Relaxed point defects in Mg2Cd3Se5 (I-4m2)

Each is one defect in a periodic cell, named by the atoms that it adds and removes. Nearby atoms may have rearranged, and its site needn't be the most stable one. Unless it was free, the lattice is the bulk crystal's, which may come from another functional.

One Se vacancy (Cd15Mg10Se24, charge -2), relaxed in r2SCAN+rVV10:
49
Lattice="8.5453 4.2727 0 4.2727 -8.5453 0 2.1363 2.1363 -15.013" pbc="T T T"
Cd 6.435 2.178 -14.995
Cd 10.685 2.078 -14.949
Se 6.404 -0.005 -13.475
Se 10.673 4.289 -13.471
Se 6.41 -4.263 -13.449
Se 10.728 -4.218 -13.401
Se 10.66 -0.066 -13.363
Mg 8.545 -4.217 -11.961
Mg 4.266 0.017 -12.014
Mg 8.479 -0.113 -11.914
Mg 12.84 -0.051 -11.937
Mg 8.606 4.378 -11.909
Se 8.548 2.132 -10.658
Se 4.284 -2.129 -10.644
Se 4.269 2.154 -10.631
Se 8.34 -2.194 -10.397
Se 13.036 -2.086 -10.387
Cd 10.684 -2.135 -9.101
Cd 10.687 2.09 -9.059
Cd 6.42 2.18 -9.051
Cd 6.806 -6.046 -8.485
Cd 6.007 -2.494 -8.503
Se 10.68 -4.246 -7.49
Se 2.162 -0.038 -7.518
Se 6.388 0.033 -7.518
Se 10.689 -0.027 -7.492
Cd 8.158 -4.672 -6.51
Cd 4.683 -3.906 -6.534
Cd 8.524 -0.068 -5.978
Cd 8.571 4.333 -5.975
Cd 4.274 -0.011 -5.903
Se 4.326 -6.181 -4.628
Se 8.488 -2.369 -4.629
Se 4.284 -2.19 -4.376
Se 8.554 2.133 -4.413
Se 4.275 2.157 -4.364
Mg 10.676 -2.135 -3.257
Mg 6.356 -6.395 -3.068
Mg 6.466 -2.16 -3.061
Mg 2.146 -2.163 -2.993
Mg 6.419 2.141 -2.995
Se 6.41 -4.28 -1.562
Se 10.704 -4.204 -1.637
Se 10.63 -0.079 -1.61
Se 2.151 0.015 -1.578
Se 6.443 -0.024 -1.562
Cd 4.273 -8.517 -0.027
Cd 4.235 -4.284 -0.042
Cd 8.574 -4.261 -0.033

One Se vacancy (Cd15Mg10Se24, charge +1, atomic moments summing to 0.3 μB), relaxed in r2SCAN+rVV10:
49
Lattice="8.5453 4.2727 0 4.2727 -8.5453 0 2.1363 2.1363 -15.013" pbc="T T T"
Cd 6.42 2.128 -15.003
Se 6.413 -4.277 -13.465
Se 10.704 -4.271 -13.461
Se 10.683 -0.005 -13.471
Se 6.411 -0.005 -13.441
Se 10.69 4.271 -13.448
Mg 8.559 -4.284 -12.077
Mg 12.818 0.002 -12.07
Mg 4.276 0.001 -12.034
Mg 8.558 -0.01 -12.047
Mg 8.557 4.279 -12.036
Se 4.275 -2.155 -10.606
Se 8.56 -2.169 -10.62
Se 12.84 -2.108 -10.607
Se 8.553 2.131 -10.623
Se 4.271 2.154 -10.605
Cd 6.419 -6.281 -9.051
Cd 6.425 -2.203 -9.105
Cd 10.697 -2.141 -9.073
Cd 6.42 2.051 -9.077
Cd 10.676 2.227 -9.065
Se 10.654 -4.309 -7.556
Se 10.715 0.031 -7.558
Se 6.426 -0.101 -7.514
Se 2.117 0.107 -7.516
Cd 4.268 -0.006 -5.995
Cd 8.58 0.009 -5.979
Cd 8.514 4.248 -5.976
Cd 8.663 -4.283 -5.882
Cd 4.114 -4.281 -5.838
Se 4.284 -6.438 -4.403
Se 4.297 -2.121 -4.405
Se 8.536 -2.13 -4.418
Se 4.249 2.115 -4.412
Se 8.55 2.129 -4.41
Mg 2.136 -2.129 -2.97
Mg 6.422 -2.143 -2.951
Mg 10.679 -2.141 -2.962
Mg 6.411 2.124 -2.982
Mg 6.407 -6.41 -2.944
Se 6.406 -4.274 -1.555
Se 10.689 -4.284 -1.578
Se 2.146 -0.004 -1.555
Se 6.409 -0.002 -1.567
Se 10.679 0.002 -1.573
Cd 4.262 -4.27 0.001
Cd 8.556 -4.279 -0.013
Cd 8.543 0.005 -0.002
Cd 8.547 4.263 -0.004

One Mg vacancy (Cd15Mg9Se25, charge -2), relaxed in r2SCAN+rVV10:
49
Lattice="8.5453 4.2727 0 4.2727 -8.5453 0 2.1363 2.1363 -15.013" pbc="T T T"
Se 6.409 -4.279 -13.485
Se 10.681 -4.273 -13.484
Se 6.409 -0.002 -13.466
Se 10.683 -0.019 -13.466
Se 10.682 4.284 -13.466
Mg 8.544 -4.278 -12.081
Mg 4.275 -0.006 -12.059
Mg 8.544 0.005 -12.063
Mg 12.831 -0.009 -12.072
Mg 8.533 4.28 -12.073
Se 4.274 -2.146 -10.625
Se 8.542 -2.14 -10.63
Se 12.822 -2.138 -10.618
Se 4.269 2.136 -10.622
Se 8.551 2.143 -10.626
Cd 6.412 -6.411 -9.016
Cd 6.411 -2.158 -9.033
Cd 10.677 -2.138 -9.041
Cd 6.413 2.139 -9.041
Cd 10.686 2.153 -9.031
Se 6.404 -4.273 -7.473
Se 10.681 -4.272 -7.494
Se 2.14 -0.002 -7.474
Se 6.393 -0.006 -7.503
Se 10.695 0.002 -7.499
Cd 8.556 -4.379 -5.86
Cd 8.542 0 -5.931
Cd 8.532 4.38 -5.861
Cd 4.263 -4.371 -5.839
Cd 4.282 0.099 -5.841
Se 4.273 -2.136 -4.401
Se 8.539 -2.14 -4.396
Se 8.552 2.141 -4.398
Se 4.382 -6.413 -4.276
Se 4.166 2.14 -4.277
Mg 10.734 -2.147 -3.032
Mg 6.358 2.149 -3.033
Mg 6.399 -2.188 -2.922
Mg 2.146 -2.083 -2.924
Se 6.4 -4.38 -1.681
Se 2.142 0.108 -1.681
Se 10.681 -4.273 -1.556
Se 6.404 0.008 -1.563
Se 10.684 -0.006 -1.563
Cd 4.375 -4.264 -0.094
Cd 8.443 -4.273 -0.118
Cd 0.101 -0.01 -0.118
Cd 4.167 -0.016 -0.095
Cd 8.544 -0.004 -0.028

One Mg vacancy (Cd15Mg9Se25, charge -1, atomic moments summing to 0.6 μB), relaxed in r2SCAN+rVV10:
49
Lattice="8.5453 4.2727 0 4.2727 -8.5453 0 2.1363 2.1363 -15.013" pbc="T T T"
Se 6.407 -4.277 -13.482
Se 10.675 -4.278 -13.482
Se 6.409 -0.005 -13.501
Se 10.667 -0.032 -13.482
Se 10.688 4.299 -13.483
Mg 8.542 -4.274 -12.064
Mg 4.28 -0.007 -12.065
Mg 8.534 0.002 -12.062
Mg 12.816 -0.015 -12.071
Mg 8.54 4.281 -12.074
Se 4.27 -2.145 -10.629
Se 8.536 -2.134 -10.616
Se 12.815 -2.141 -10.615
Se 4.282 2.132 -10.623
Se 8.556 2.144 -10.624
Cd 6.416 -6.411 -9.036
Cd 6.399 -2.151 -9.031
Cd 10.672 -2.146 -9.033
Cd 6.42 2.146 -9.039
Cd 10.691 2.142 -9.031
Se 6.409 -4.279 -7.475
Se 10.688 -4.276 -7.462
Se 2.136 0.002 -7.477
Se 6.381 0.007 -7.485
Se 10.704 -0.006 -7.482
Cd 8.539 -4.357 -5.864
Cd 4.28 -4.349 -5.852
Cd 8.542 0.001 -5.941
Cd 4.258 0.071 -5.856
Cd 8.555 4.36 -5.856
Se 4.269 -2.136 -4.392
Se 8.552 -2.136 -4.401
Se 8.543 2.136 -4.397
Se 4.393 -6.402 -4.257
Se 4.177 2.133 -4.266
Mg 6.411 -2.18 -2.955
Mg 10.726 -2.132 -3.015
Mg 6.377 2.132 -3.002
Mg 2.134 -2.085 -2.94
Se 6.407 -4.381 -1.692
Se 2.137 0.123 -1.697
Se 10.681 -4.271 -1.572
Se 6.41 -0.013 -1.563
Se 10.676 0.008 -1.566
Cd 4.343 -4.286 -0.094
Cd 8.477 -4.298 -0.105
Cd 0.074 0.014 -0.11
Cd 4.189 0.002 -0.098
Cd 8.543 -0.002 -0.013

One interstitial Se atom (Cd15Mg10Se26, charge -2), loosely relaxed in r2SCAN+rVV10:
51
Lattice="8.5453 4.2727 0 4.2727 -8.5453 0 2.1363 2.1363 -15.013" pbc="T T T"
Cd 10.73 2.265 -14.963
Cd 10.628 6.297 -14.951
Cd 6.408 2.121 -14.838
Se 10.693 -3.831 -13.82
Se 6.394 -0.459 -13.807
Se 6.48 -4.433 -13.382
Se 10.609 0.176 -13.386
Se 10.681 4.275 -13.297
Mg 8.788 -4.47 -12.057
Se 6.419 2.134 -12.065
Mg 12.816 0.002 -12.036
Mg 4.488 0.23 -12.04
Mg 8.313 0.2 -12.048
Mg 8.332 4.038 -12.041
Se 8.557 -2.135 -10.766
Se 12.636 -2.209 -10.69
Se 4.438 -2.065 -10.681
Se 8.975 2.113 -10.26
Se 3.853 2.162 -10.272
Cd 6.415 2.15 -9.244
Cd 6.535 -2.185 -9.115
Cd 10.562 -2.082 -9.086
Cd 5.994 -6.463 -8.89
Cd 11.094 2.176 -8.86
Se 10.653 -4.28 -7.556
Se 6.448 0.011 -7.586
Se 6.322 -4.235 -7.447
Se 10.775 -0.041 -7.404
Se 2.123 0.003 -7.305
Cd 8.522 -4.3 -6.017
Cd 8.548 0.039 -6.008
Cd 4.377 0.058 -5.983
Cd 8.441 4.197 -5.927
Cd 4.3 -4.256 -5.791
Se 8.495 -2.133 -4.472
Se 4.313 -6.468 -4.376
Se 4.238 -2.045 -4.366
Se 4.336 2.152 -4.388
Se 8.519 2.096 -4.332
Mg 10.651 -2.141 -3.102
Mg 6.474 -6.509 -2.986
Mg 6.386 -2.053 -2.996
Mg 2.131 -2.126 -2.92
Mg 6.4 2.143 -2.883
Se 6.403 -4.278 -1.793
Se 10.625 -0.069 -1.656
Se 10.72 -4.19 -1.625
Se 2.134 -0.026 -1.486
Se 6.406 0.012 -1.49
Cd 4.308 -4.697 -0.215
Cd 8.479 -3.849 -0.196

One interstitial Se atom (Cd15Mg10Se26, charge -1, atomic moments summing to 0.7 μB), loosely relaxed in r2SCAN+rVV10:
51
Lattice="8.5453 4.2727 0 4.2727 -8.5453 0 2.1363 2.1363 -15.013" pbc="T T T"
Cd 10.669 2.221 -14.994
Cd 10.622 6.338 -14.972
Cd 6.389 2.114 -14.89
Se 10.62 -3.962 -13.759
Se 6.333 -0.347 -13.75
Se 6.434 -4.361 -13.424
Se 10.626 0.105 -13.439
Se 10.686 4.267 -13.356
Mg 8.685 -4.362 -12.068
Mg 12.799 0.004 -12.059
Mg 4.418 0.123 -12.036
Mg 8.437 0.11 -12.049
Mg 8.453 4.126 -12.036
Se 6.855 2.123 -11.907
Se 12.658 -2.18 -10.702
Se 4.393 -2.101 -10.653
Se 8.549 -2.127 -10.716
Se 4 2.162 -10.442
Se 9.048 2.116 -10.178
Cd 6.505 -2.173 -9.088
Cd 10.596 -2.086 -9.079
Cd 6.464 2.15 -9.137
Cd 6.122 -6.435 -9.033
Cd 11.19 2.165 -8.704
Se 6.422 0.001 -7.56
Se 6.335 -4.27 -7.493
Se 10.646 -4.263 -7.548
Se 10.762 -0.069 -7.38
Se 2.146 0.083 -7.356
Cd 8.506 -4.297 -6.012
Cd 8.528 0.033 -5.983
Cd 8.468 4.223 -5.959
Cd 4.352 0.079 -5.94
Cd 4.325 -4.296 -5.806
Se 8.476 -2.144 -4.468
Se 4.284 -6.48 -4.365
Se 4.224 -2.07 -4.401
Se 8.502 2.123 -4.368
Se 4.302 2.175 -4.367
Mg 10.623 -2.167 -3.086
Mg 6.434 -6.49 -2.974
Mg 2.109 -2.12 -2.963
Mg 6.361 -2.061 -3.015
Mg 6.394 2.156 -2.907
Se 6.316 -4.263 -1.761
Se 10.557 -0.056 -1.688
Se 10.67 -4.212 -1.585
Se 2.11 -0.03 -1.508
Se 6.369 0.015 -1.523
Cd 4.186 -4.584 -0.219
Cd 8.405 -3.982 -0.196

One interstitial Mg atom (Cd15Mg11Se25, charge +2), relaxed in r2SCAN+rVV10:
51
Lattice="8.5453 4.2727 0 4.2727 -8.5453 0 2.1363 2.1363 -15.013" pbc="T T T"
Cd 6.406 -2.14 -15.008
Se 6.384 -4.302 -13.472
Se 10.638 -4.266 -13.541
Se 6.408 0.021 -13.468
Se 10.693 4.267 -13.533
Se 10.665 0.002 -13.441
Mg 8.527 4.278 -12.276
Mg 8.535 -4.242 -12.124
Mg 4.256 -0.03 -12.122
Mg 8.525 0.031 -12.09
Mg 12.81 -0.024 -12.095
Se 4.287 -2.164 -10.689
Se 8.48 -2.107 -10.691
Se 4.254 2.138 -10.735
Se 12.785 -2.232 -10.569
Se 8.521 2.243 -10.568
Cd 6.54 -6.283 -9.086
Cd 6.383 -2.132 -9.107
Cd 10.483 -2.025 -9.07
Cd 6.225 2.02 -9.067
Cd 10.818 2.025 -9.078
Mg 8.52 4.279 -9.003
Se 2.07 0.01 -7.558
Se 10.706 -4.277 -7.547
Se 6.419 -4.23 -7.519
Se 6.356 -0.039 -7.513
Se 10.651 0.003 -7.468
Cd 4.28 -4.284 -5.963
Cd 8.463 -4.255 -5.877
Cd 4.302 -0.024 -5.88
Cd 8.485 0.002 -5.944
Cd 8.531 4.267 -5.749
Se 4.268 -6.367 -4.377
Se 4.24 -2.164 -4.416
Se 8.543 -2.12 -4.404
Se 4.26 2.134 -4.421
Se 8.519 2.091 -4.365
Mg 6.409 -6.395 -2.96
Mg 2.126 -2.161 -2.96
Mg 6.387 -2.139 -2.992
Mg 10.67 -2.124 -2.962
Mg 6.378 2.133 -2.949
Se 6.38 -4.259 -1.577
Se 10.657 -4.264 -1.583
Se 2.124 -0.003 -1.61
Se 6.396 -0.016 -1.583
Se 10.689 -0.008 -1.555
Cd 12.812 -4.263 -0.071
Cd 8.517 -4.235 -0.05
Cd 4.248 -0.02 -0.065
Cd 8.538 -0.03 -0.05

One interstitial Mg atom (Cd15Mg11Se25, charge +1, atomic moments summing to 0.5 μB), relaxed in r2SCAN+rVV10:
51
Lattice="8.5453 4.2727 0 4.2727 -8.5453 0 2.1363 2.1363 -15.013" pbc="T T T"
Cd 6.41 -2.138 -15.006
Se 6.38 -4.3 -13.48
Se 10.633 -4.264 -13.547
Se 6.404 0.022 -13.475
Se 10.691 4.268 -13.543
Se 10.662 0.005 -13.448
Mg 8.525 4.275 -12.282
Mg 8.53 -4.243 -12.125
Mg 4.252 -0.035 -12.125
Mg 8.521 0.039 -12.091
Mg 12.807 -0.036 -12.096
Se 4.259 2.134 -10.761
Se 4.298 -2.17 -10.71
Se 8.482 -2.103 -10.712
Se 12.789 -2.24 -10.598
Se 8.537 2.244 -10.598
Cd 6.551 -6.29 -9.08
Cd 6.391 -2.134 -9.102
Cd 10.49 -2.034 -9.07
Cd 6.233 2.03 -9.069
Cd 10.832 2.037 -9.072
Mg 8.522 4.277 -8.998
Se 2.077 0.011 -7.551
Se 10.699 -4.275 -7.54
Se 6.413 -4.228 -7.514
Se 6.358 -0.04 -7.514
Se 10.649 0.002 -7.468
Cd 4.276 -4.283 -5.963
Cd 8.474 -4.249 -5.882
Cd 4.3 -0.024 -5.881
Cd 8.486 0.005 -5.947
Cd 8.531 4.269 -5.755
Se 4.261 -6.362 -4.355
Se 4.236 -2.166 -4.393
Se 8.532 -2.112 -4.381
Se 4.252 2.136 -4.4
Se 8.511 2.088 -4.344
Mg 6.404 -6.396 -2.959
Mg 2.119 -2.165 -2.96
Mg 6.38 -2.141 -2.986
Mg 10.661 -2.124 -2.962
Mg 6.369 2.131 -2.948
Se 6.386 -4.261 -1.569
Se 10.661 -4.264 -1.579
Se 2.125 -0.006 -1.607
Se 6.394 -0.017 -1.576
Se 10.692 -0.01 -1.548
Cd 12.816 -4.261 -0.07
Cd 4.247 -0.017 -0.062
Cd 8.539 -0.03 -0.051
Cd 8.523 -4.233 -0.047

One interstitial Cd atom (Cd16Mg10Se25, charge +2), relaxed in r2SCAN+rVV10:
51
Lattice="8.5453 4.2727 0 4.2727 -8.5453 0 2.1363 2.1363 -15.013" pbc="T T T"
Se 6.379 -4.269 -13.466
Se 10.679 -4.212 -13.489
Se 6.405 -0.06 -13.49
Se 10.705 -0.003 -13.464
Se 10.678 4.272 -13.507
Mg 8.448 -4.181 -12.034
Mg 4.17 -0.087 -12.035
Mg 8.631 -0.102 -12.038
Mg 12.815 0.004 -12.038
Cd 6.413 2.136 -12.038
Mg 8.641 4.368 -12.037
Se 4.271 -2.161 -10.611
Se 8.546 -2.14 -10.569
Se 12.822 -2.106 -10.61
Se 4.217 2.134 -10.581
Se 8.607 2.139 -10.583
Cd 6.399 -2.14 -9.04
Cd 10.696 -2.133 -9.041
Cd 6.247 -6.382 -8.899
Cd 10.852 2.109 -8.896
Cd 6.42 2.14 -8.844
Se 6.417 -4.237 -7.473
Se 10.689 -4.226 -7.471
Se 2.133 0.001 -7.479
Se 6.4 -0.043 -7.474
Se 10.666 -0.037 -7.474
Cd 4.267 -4.273 -5.933
Cd 8.551 -4.271 -5.921
Cd 4.27 0.006 -5.918
Cd 8.533 -0.008 -5.918
Cd 8.544 4.271 -5.911
Se 4.278 -6.402 -4.395
Se 4.26 -2.137 -4.399
Se 8.544 -2.142 -4.387
Se 4.283 2.139 -4.394
Se 8.546 2.131 -4.399
Mg 6.418 -6.407 -3.019
Mg 2.131 -2.131 -3.007
Mg 6.397 -2.138 -3.023
Mg 10.685 -2.132 -3.012
Mg 6.418 2.134 -3.006
Se 6.408 -4.271 -1.59
Se 10.713 -4.275 -1.595
Se 2.095 0.01 -1.594
Se 6.448 -0.01 -1.597
Se 10.646 0.007 -1.592
Cd 4.247 -4.434 -0.161
Cd 8.569 -4.112 -0.157
Cd 4.274 0.004 -0.209
Cd 12.813 -4.26 -0.023
Cd 8.545 -0.015 -0.021

Se in place of one Mg atom (Cd15Mg9Se26, charge -2), loosely relaxed in r2SCAN+rVV10:
50
Lattice="8.5453 4.2727 0 4.2727 -8.5453 0 2.1363 2.1363 -15.013" pbc="T T T"
Cd 5.949 -2.253 -14.791
Se 10.674 -4.365 -13.541
Se 10.756 -0.105 -13.479
Se 10.642 4.191 -13.484
Se 6.369 -4.44 -13.42
Se 6.262 0.046 -13.325
Mg 8.548 -0.068 -12.17
Mg 8.555 -4.289 -12.116
Mg 8.5 4.233 -12.097
Mg 12.806 -0.069 -11.998
Mg 4.148 0.012 -11.968
Se 8.536 -2.165 -10.677
Se 8.545 2.072 -10.697
Se 4.269 -2.171 -10.623
Se 12.817 -2.218 -10.604
Se 4.22 2.168 -10.601
Cd 6.421 -2.173 -9.071
Cd 10.655 -2.174 -9.08
Cd 6.414 2.086 -9.117
Cd 10.653 2.126 -9.091
Cd 6.389 -6.423 -8.99
Se 10.706 -4.322 -7.574
Se 10.711 -0.02 -7.571
Se 6.398 -4.271 -7.493
Se 2.14 -0.05 -7.509
Se 6.392 -0.027 -7.544
Cd 8.588 -4.34 -5.957
Cd 8.565 0.028 -6.02
Cd 4.248 -4.409 -5.89
Cd 4.272 -0.038 -5.895
Cd 8.521 4.345 -5.919
Se 8.601 -2.112 -4.515
Se 8.62 2.127 -4.456
Se 4.316 -2.22 -4.401
Se 4.315 2.112 -4.44
Se 4.401 -6.454 -4.345
Mg 10.758 -2.195 -3.112
Mg 6.45 2.168 -3.074
Mg 6.503 -2.35 -3.007
Mg 2.185 -2.148 -2.942
Se 7.043 -4.923 -2.444
Se 2.186 0.034 -1.715
Se 6.401 0.005 -1.707
Se 10.829 -4.273 -1.6
Se 10.538 -0.087 -1.625
Se 6.02 -3.454 -0.707
Cd 8.586 -4.446 -0.213
Cd 4.233 -0.14 -0.164
Cd 0.187 -0.119 -0.119
Cd 8.41 -0.115 -0.039

Se in place of one Mg atom (Cd15Mg9Se26, charge +1, atomic moments summing to 0.6 μB), relaxed in r2SCAN+rVV10:
50
Lattice="8.5453 4.2727 0 4.2727 -8.5453 0 2.1363 2.1363 -15.013" pbc="T T T"
Cd 2.151 2.115 -14.995
Cd 10.67 2.13 -14.979
Cd 6.284 -2.184 -14.89
Cd 10.764 -2.195 -14.905
Se 6.398 -4.322 -13.409
Se 10.673 -4.33 -13.418
Se 6.404 -0.001 -13.444
Se 10.663 -0.015 -13.444
Se 10.688 4.261 -13.436
Mg 8.54 -4.283 -12
Mg 4.273 -0.004 -12.013
Mg 8.534 -0.012 -12.015
Mg 12.795 -0.015 -12.011
Mg 8.551 4.254 -12.023
Se 12.814 -2.153 -10.616
Se 4.274 -2.146 -10.612
Se 8.538 -2.144 -10.605
Se 4.28 2.127 -10.596
Se 8.541 2.124 -10.612
Cd 6.405 -6.403 -9.074
Cd 6.404 -2.141 -9.054
Cd 10.684 -2.134 -9.071
Cd 10.679 2.137 -9.075
Cd 6.417 2.139 -9.049
Se 6.408 -4.282 -7.499
Se 10.714 -4.262 -7.503
Se 2.137 0.002 -7.515
Se 6.412 -0.002 -7.497
Se 10.649 0.002 -7.52
Cd 4.243 -4.229 -6.021
Cd 8.565 -4.236 -6.01
Cd 4.266 -0.103 -5.998
Cd 8.575 4.155 -5.978
Cd 8.539 -0.023 -5.949
Se 12.7 -2.148 -4.455
Se 4.382 2.118 -4.473
Se 4.264 -2.17 -4.374
Se 8.554 -2.161 -4.384
Se 8.534 2.099 -4.364
Se 6.388 -5.942 -3.246
Mg 2.13 -2.119 -2.965
Mg 6.413 -2.085 -3.011
Mg 10.616 -2.135 -2.883
Mg 6.446 2.117 -2.896
Se 2.115 0.027 -1.573
Se 10.675 -4.285 -1.53
Se 6.4 -0.02 -1.527
Se 10.668 0.019 -1.541
Se 6.386 -4.175 -1.438
Cd 4.233 -0.018 -0.011

Se in place of one Mg atom (Cd15Mg9Se26, charge -1, atomic moments summing to 0.6 μB), loosely relaxed in r2SCAN+rVV10:
50
Lattice="8.5453 4.2727 0 4.2727 -8.5453 0 2.1363 2.1363 -15.013" pbc="T T T"
Cd 6.153 -2.202 -14.809
Cd 10.813 -2.166 -14.847
Se 6.415 4.145 -13.489
Se 10.651 4.216 -13.481
Se 6.387 -4.415 -13.444
Se 6.346 0.037 -13.396
Se 10.714 0.043 -13.38
Mg 8.552 -4.317 -12.081
Mg 8.524 -0.023 -12.053
Mg 8.53 4.224 -12.059
Mg 4.208 0.003 -12.022
Mg 12.843 -0.022 -11.988
Se 8.546 -2.178 -10.667
Se 12.825 -2.186 -10.633
Se 4.292 -2.139 -10.616
Se 4.244 2.131 -10.602
Se 8.537 2.101 -10.626
Cd 6.435 -2.172 -9.061
Cd 10.679 -2.151 -9.092
Cd 6.398 2.1 -9.064
Cd 10.68 2.113 -9.081
Cd 6.392 -6.421 -9.02
Se 10.741 -4.286 -7.565
Se 6.4 -4.28 -7.494
Se 2.125 -0.042 -7.526
Se 6.424 -0.037 -7.524
Se 10.7 -0.021 -7.547
Cd 8.607 -4.289 -6.011
Cd 4.265 -0.075 -5.972
Cd 8.573 0.018 -5.978
Cd 4.253 -4.385 -5.909
Cd 8.555 4.267 -5.916
Se 8.613 -2.135 -4.461
Se 4.33 2.106 -4.542
Se 4.338 -6.466 -4.36
Se 4.243 -2.2 -4.415
Se 8.559 2.109 -4.392
Mg 6.444 -2.294 -3.104
Mg 10.734 -2.188 -3.019
Mg 6.373 2.123 -3.035
Se 6.694 -5.148 -2.907
Mg 2.14 -2.14 -2.924
Se 2.115 0.036 -1.691
Se 6.383 -0.039 -1.684
Se 10.646 -4.31 -1.563
Se 10.643 -0.065 -1.567
Se 6.327 -3.707 -0.956
Cd 4.193 -0.103 -0.178
Cd 0.084 -0.11 -0.126
Cd 8.448 -0.046 -0.072

Mg in place of one Se atom (Cd15Mg11Se24, charge +2), relaxed in r2SCAN+rVV10:
50
Lattice="8.5453 4.2727 0 4.2727 -8.5453 0 2.1363 2.1363 -15.013" pbc="T T T"
Cd 6.425 -2.119 -14.993
Cd 2.161 2.121 -15.001
Cd 6.441 2.12 -14.993
Cd 10.674 2.17 -15.01
Se 6.444 -4.276 -13.462
Se 10.727 -4.262 -13.458
Se 10.626 -0.009 -13.507
Se 6.394 -0.001 -13.406
Se 10.69 4.276 -13.401
Mg 12.785 0.013 -12.222
Mg 8.599 -4.305 -12.07
Mg 4.268 0.003 -12
Mg 8.543 0.01 -12.029
Mg 8.548 4.318 -12.027
Se 8.505 -2.171 -10.631
Se 4.27 2.141 -10.579
Se 8.54 2.17 -10.619
Se 4.327 -2.212 -10.54
Se 12.868 -2.018 -10.524
Cd 10.581 -2.297 -9.104
Cd 6.417 1.901 -9.088
Cd 10.624 2.521 -9.113
Mg 4.238 -4.24 -8.987
Cd 6.668 -5.739 -8.84
Cd 6.673 -2.784 -8.825
Se 10.721 -4.415 -7.566
Se 6.462 -0.33 -7.639
Se 10.677 0.083 -7.604
Se 2.187 0.372 -7.59
Cd 4.332 -0.017 -6.107
Cd 8.638 4.274 -6.045
Cd 8.389 0.015 -5.932
Cd 8.988 -4.296 -5.659
Cd 3.825 -4.281 -5.571
Se 8.589 2.155 -4.461
Se 4.27 -6.488 -4.369
Se 4.288 -2.054 -4.406
Se 8.591 -2.102 -4.38
Se 4.307 2.041 -4.416
Mg 6.443 -6.413 -2.958
Mg 6.428 -2.161 -2.952
Mg 6.459 2.103 -2.972
Mg 2.143 -2.097 -2.943
Mg 10.703 -2.137 -2.863
Se 6.403 -4.286 -1.575
Se 10.706 -4.314 -1.56
Se 6.423 -0.019 -1.572
Se 2.16 0.015 -1.539
Se 10.694 0.037 -1.544
Cd 8.548 -4.297 -0.037

Mg in place of one Se atom (Cd15Mg11Se24, charge +4), relaxed in r2SCAN+rVV10:
50
Lattice="8.5453 4.2727 0 4.2727 -8.5453 0 2.1363 2.1363 -15.013" pbc="T T T"
Cd 10.647 2.159 -14.951
Se 6.287 -4.261 -13.535
Se 10.626 -4.296 -13.527
Se 10.647 -0.032 -13.47
Se 6.389 0 -13.363
Se 10.571 4.326 -13.423
Mg 8.451 -4.283 -12.347
Mg 4.186 -0.026 -12.19
Mg 12.766 0.046 -12.126
Mg 8.566 0.061 -12.108
Mg 8.414 4.22 -12.112
Se 4.099 -2.098 -10.678
Se 12.691 -2.127 -10.737
Se 8.589 -2.249 -10.568
Se 8.542 2.13 -10.604
Se 4.306 2.227 -10.553
Cd 6.277 -1.597 -9.518
Cd 1.994 1.58 -9.487
Mg 8.682 -4.279 -9.118
Cd 10.618 2.202 -8.999
Cd 10.867 -1.996 -8.931
Cd 6.599 1.962 -8.934
Se 10.541 -4.286 -7.472
Se 10.729 0.089 -7.46
Se 6.405 -0.137 -7.427
Se 2.046 0.06 -7.449
Cd 4.219 -0.032 -5.966
Cd 8.587 0.002 -5.931
Cd 8.569 4.25 -5.785
Cd 3.83 -4.242 -5.466
Cd 8.984 -4.28 -5.272
Se 8.467 2.098 -4.38
Se 4.206 -6.461 -4.29
Se 4.229 -2.033 -4.296
Se 8.532 -2.015 -4.279
Se 4.214 1.993 -4.311
Mg 6.358 -6.409 -2.857
Mg 2.044 -2.08 -2.902
Mg 6.373 -2.142 -2.876
Mg 6.372 2.025 -2.879
Mg 10.644 -2.087 -2.78
Se 10.599 -4.321 -1.611
Se 6.354 -4.269 -1.535
Se 6.387 -0.052 -1.469
Se 2.061 0.007 -1.497
Se 10.626 0.081 -1.499
Cd 12.7 -4.289 -0.05
Cd 8.507 -4.278 -0.04
Cd 4.229 -4.207 -0.006
Cd 4.218 -0.058 -0.016

Mg in place of one Se atom (Cd15Mg11Se24, charge -2), relaxed in r2SCAN+rVV10:
50
Lattice="8.5453 4.2727 0 4.2727 -8.5453 0 2.1363 2.1363 -15.013" pbc="T T T"
Cd 14.875 -2.065 -14.984
Cd 10.672 2.183 -14.984
Se 10.759 -4.217 -13.469
Se 6.433 -0.007 -13.525
Se 10.647 -0.001 -13.498
Se 6.377 -4.22 -13.419
Se 10.614 4.334 -13.444
Mg 8.595 -4.202 -12.077
Mg 4.263 0.027 -12.122
Mg 12.742 0.024 -12.01
Mg 8.534 0.051 -12.029
Mg 8.557 4.345 -11.893
Se 4.55 2.161 -10.818
Se 4.202 -2.061 -10.736
Se 8.516 -2.082 -10.646
Se 8.656 2.154 -10.575
Se 12.835 -2.041 -10.472
Cd 6.365 -2.677 -9.038
Cd 10.571 -2.25 -9
Cd 6.55 2.069 -8.973
Cd 10.791 2.249 -8.926
Cd 7.716 -5.523 -8.545
Mg 4.944 -4.907 -8.348
Se 6.421 -0.225 -7.624
Se 2.14 0.285 -7.648
Se 10.923 -0.019 -7.459
Se 10.504 -4.342 -7.415
Cd 8.558 -0.1 -6.06
Cd 4.253 0.058 -6.069
Cd 8.545 4.304 -6.115
Cd 7.517 -4.524 -5.987
Cd 4.773 -4.141 -5.663
Se 8.458 -2.271 -4.534
Se 8.536 2.103 -4.516
Se 4.18 -6.511 -4.326
Se 4.171 -1.958 -4.278
Se 4.255 2.072 -4.321
Mg 10.549 -2.192 -3.063
Mg 6.356 -6.503 -2.999
Mg 2.025 -2.127 -2.966
Mg 6.397 -2.093 -3.034
Mg 6.428 2.14 -3.048
Se 6.373 -4.287 -1.638
Se 10.648 -4.287 -1.581
Se 6.439 0.025 -1.567
Se 10.623 -0.037 -1.6
Se 2.081 -0.024 -1.473
Cd 4.248 -4.284 -0.069
Cd 8.497 -4.267 -0.064
Cd 4.295 0.037 -0.013
